Relaxed structures from a DFT study of these cases:
- Ta in place of one Ir atom 0.3 Å below the Al/Ir-terminated IrAl(110) surface
- Ta in place of one Ir atom 2.3 Å below the Al/Ir-terminated IrAl(110) surface
- Ta in place of one Ir atom 4.4 Å below the Al/Ir-terminated IrAl(110) surface

They can include metastable forms, forms that only their symmetry keeps from distorting, and reference structures, such as a clean host or a free molecule. Many lattices were held, and may come from another functional. Learned potentials proposed many of the starting structures, and made any amorphous part.

A slab (24 Al, 23 Ir and 1 Ta atoms), relaxed in rev-vdW-DF2 with the first 16 atoms held:
48
Lattice="7.3646 0 0 -2.4549 6.9434 0 0 0 24.1" pbc="T T F"
Al 3.682 0 5.5
Ir 6.137 0.868 5.5
Al 1.227 1.736 5.5
Ir 3.682 2.604 5.5
Al -1.227 3.472 5.5
Ir 1.227 4.34 5.5
Al 3.682 5.207 5.5
Ir -1.227 6.075 5.5
Al 0 0 7.626
Ir 2.455 0.868 7.626
Al 4.91 1.736 7.626
Ir 0 2.604 7.626
Al 2.455 3.472 7.626
Ir 4.91 4.34 7.626
Al 0 5.207 7.626
Ir 2.455 6.075 7.626
Al 3.673 0.007 9.734
Al 1.238 1.73 9.734
Al -1.218 3.466 9.72
Al 3.674 5.215 9.72
Ir 6.138 0.869 9.76
Ir 3.682 2.604 9.766
Ir 1.228 4.34 9.76
Ir -1.226 6.077 9.766
Ir 0.018 2.594 11.842
Ir 4.912 4.342 11.822
Ir 2.44 6.089 11.842
Al 0.015 0.009 11.916
Ir 2.457 0.87 11.908
Al 4.897 1.731 11.917
Al 2.455 3.458 11.917
Al 0.004 5.225 11.916
Al -1.193 3.454 13.866
Al 3.654 5.234 13.865
Ir 6.14 0.871 13.985
Ir 3.73 2.67 14.047
Ir 1.23 4.342 13.985
Ir -1.266 6.019 14.044
Al 3.689 0.001 14.083
Al 1.227 1.742 14.083
Ir -0.296 2.815 16.024
Ir 2.754 5.866 16.024
Ir 2.459 0.874 16.076
Ta 4.908 4.336 16.125
Al 0.026 0.273 16.401
Al 4.895 1.459 16.412
Al 2.2 3.365 16.412
Al 0.249 5.322 16.401

A slab (24 Al, 23 Ir and 1 Ta atoms), relaxed in rev-vdW-DF2 with the first 16 atoms held:
48
Lattice="7.3646 0 0 -2.4549 6.9434 0 0 0 24.1" pbc="T T F"
Al 3.682 0 5.5
Ir 6.137 0.868 5.5
Al 1.227 1.736 5.5
Ir 3.682 2.604 5.5
Al -1.227 3.472 5.5
Ir 1.227 4.34 5.5
Al 3.682 5.207 5.5
Ir -1.227 6.075 5.5
Al 0 0 7.626
Ir 2.455 0.868 7.626
Al 4.91 1.736 7.626
Ir 0 2.604 7.626
Al 2.455 3.472 7.626
Ir 4.91 4.34 7.626
Al 0 5.207 7.626
Ir 2.455 6.075 7.626
Al 3.675 0.001 9.736
Al 1.231 1.729 9.736
Al -1.23 3.479 9.736
Al 3.691 5.207 9.736
Ir 6.134 0.871 9.755
Ir 3.683 2.604 9.754
Ir 1.232 4.337 9.755
Ir -1.227 6.076 9.77
Ir 0.001 2.604 11.837
Ir 2.455 6.076 11.837
Al 7.36 0.004 11.897
Ir 2.465 0.881 11.912
Al 4.881 1.756 11.887
Al 2.484 3.452 11.886
Ir 4.901 4.327 11.912
Al 0.006 5.204 11.897
Ir 6.031 0.943 13.941
Ir 1.333 4.265 13.941
Al 1.084 1.688 14.013
Al -1.084 3.519 14.012
Al 3.679 5.359 14.013
Ir -1.228 6.075 14.01
Al 1.23 6.792 14.013
Ta 3.682 2.603 14.421
Ir 2.542 0.991 15.989
Ir 4.822 4.217 15.988
Ir 0 2.603 16.094
Ir 2.454 6.076 16.094
Al 7.348 0.012 16.256
Al 0.017 5.195 16.255
Al 5.102 1.6 16.703
Al 2.262 3.607 16.703

A slab (24 Al, 23 Ir and 1 Ta atoms), relaxed in rev-vdW-DF2 with the first 16 atoms held:
48
Lattice="7.3646 0 0 -2.4549 6.9434 0 0 0 24.1" pbc="T T F"
Al 3.682 0 5.5
Ir 6.137 0.868 5.5
Al 1.227 1.736 5.5
Ir 3.682 2.604 5.5
Al -1.227 3.472 5.5
Ir 1.227 4.34 5.5
Al 3.682 5.207 5.5
Ir -1.227 6.075 5.5
Al 0 0 7.626
Ir 2.455 0.868 7.626
Al 4.91 1.736 7.626
Ir 0 2.604 7.626
Al 2.455 3.472 7.626
Ir 4.91 4.34 7.626
Al 0 5.207 7.626
Ir 2.455 6.075 7.626
Ir 6.137 0.868 9.746
Al 1.223 1.739 9.704
Al 6.132 3.475 9.749
Ir 1.228 4.339 9.746
Al 3.688 5.204 9.749
Al 1.232 6.94 9.705
Ir 3.676 2.595 9.785
Ir -1.221 6.084 9.784
Al 5.013 1.784 11.903
Ir 0.076 2.55 11.871
Al 2.467 3.585 11.904
Ir 4.91 4.339 11.901
Al -0.011 5.093 11.902
Ir 2.38 6.129 11.871
Al 4.806 6.894 11.902
Ta 2.454 0.867 12.029
Ir 3.661 2.573 13.919
Ir -1.202 6.109 13.916
Ir 6.139 0.869 14.009
Ir 1.229 4.341 14.01
Al 6.133 3.476 14.096
Al 3.689 5.205 14.096
Al 1.177 1.775 14.256
Al 1.282 6.909 14.256
Ir 4.913 4.343 16.092
Ir 2.522 6.034 16.15
Ir 2.458 0.871 16.176
Ir -0.061 2.653 16.15
Al 0.018 0.017 16.382
Al 4.898 1.726 16.381
Al 2.45 3.457 16.381
Al 0.011 5.229 16.382
